Relaxed structures: In0.25Ga0.75As0.5P0.5/In0.0625Ga0.9375As on GaAs(001)

Each layer is strained to the substrate's lattice, and an alloy is one quasirandom cell.

A superlattice of the two layers (As34Ga40In8P14), relaxed in r2SCAN:
96
Lattice="7.9917 0 0 0 7.9917 0 0 0 34.0786" pbc="T T T"
In 0.062 0.008 0.695
Ga 0.024 4.005 0.743
Ga 3.929 7.983 0.747
Ga 3.974 4.014 0.811
P 1.982 3.982 2.148
P 6.015 4.074 2.055
As 5.916 7.92 2.136
P 2.074 0.022 2.216
Ga 6.034 5.93 3.506
Ga 1.975 5.982 3.47
Ga 2.008 2.015 3.556
In 5.989 2.066 3.591
P 0.02 5.981 4.837
As 3.99 5.965 4.867
P 0.11 2.011 4.986
P 3.889 2.023 5.004
Ga 0.023 7.945 6.214
Ga 3.979 0.003 6.264
Ga 0.067 4.044 6.257
Ga 3.929 3.994 6.308
P 1.994 4.085 7.645
As 5.996 4.063 7.623
As 6.012 7.923 7.64
As 1.984 7.907 7.67
Ga 2.006 5.931 9.089
Ga 5.979 5.979 9.127
In 6.025 2.009 9.206
In 1.972 2.06 9.154
As 0.022 5.894 10.503
As 3.965 5.986 10.569
P 0.021 2.112 10.724
As 3.979 1.99 10.791
Ga 0.025 4.015 12.085
Ga 3.986 4.049 12.09
Ga 3.924 7.925 12.105
In 0.076 7.981 12.052
P 5.994 4.098 13.367
P 2.018 4.012 13.452
As 5.918 7.88 13.487
P 2.081 7.98 13.59
Ga 1.992 5.949 14.846
Ga 2.046 2.044 14.857
In 5.96 2.072 14.878
Ga 6.015 5.902 14.874
P 0.112 2.103 16.216
P 0.014 5.88 16.166
As 3.993 5.955 16.286
P 3.897 2.02 16.351
Ga 0.038 4 17.614
In 0.018 7.976 17.592
Ga 3.971 0.024 17.657
Ga 3.966 3.959 17.708
As 5.918 0.009 19.119
As 1.978 4.004 19.119
As 6.018 3.981 19.054
As 2.069 7.982 19.165
Ga 1.997 2.006 20.535
Ga 5.994 2.009 20.516
Ga 5.983 5.977 20.495
Ga 2.006 5.984 20.551
As 4 2.008 21.94
As 7.986 1.994 21.944
As 4.008 5.983 21.946
As 7.978 5.995 21.933
Ga 3.999 0.001 23.354
Ga 3.998 3.994 23.351
Ga 7.986 3.998 23.358
Ga 7.985 7.988 23.36
As 5.992 0 24.782
As 2.01 3.998 24.76
As 5.978 3.996 24.766
As 1.996 7.99 24.776
Ga 2.009 2.008 26.185
Ga 5.978 2.007 26.185
Ga 2.009 5.984 26.189
Ga 5.977 5.985 26.188
As 3.996 1.984 27.629
As 7.986 2.08 27.563
As 7.987 5.914 27.569
As 3.995 6.01 27.632
Ga 4 3.996 29.022
Ga 3.996 0.002 29.089
In 7.985 0.004 29.101
Ga 7.982 3.994 29.064
As 2.022 3.991 30.446
As 5.962 4 30.48
As 2.093 0.01 30.604
As 5.892 0.002 30.621
Ga 2.044 2.054 31.946
Ga 2.034 5.944 31.915
Ga 5.942 2.044 31.966
Ga 5.945 5.954 31.971
As 0.006 2.114 33.288
As 0.021 5.893 33.282
As 3.983 2.033 33.448
As 3.957 5.966 33.42
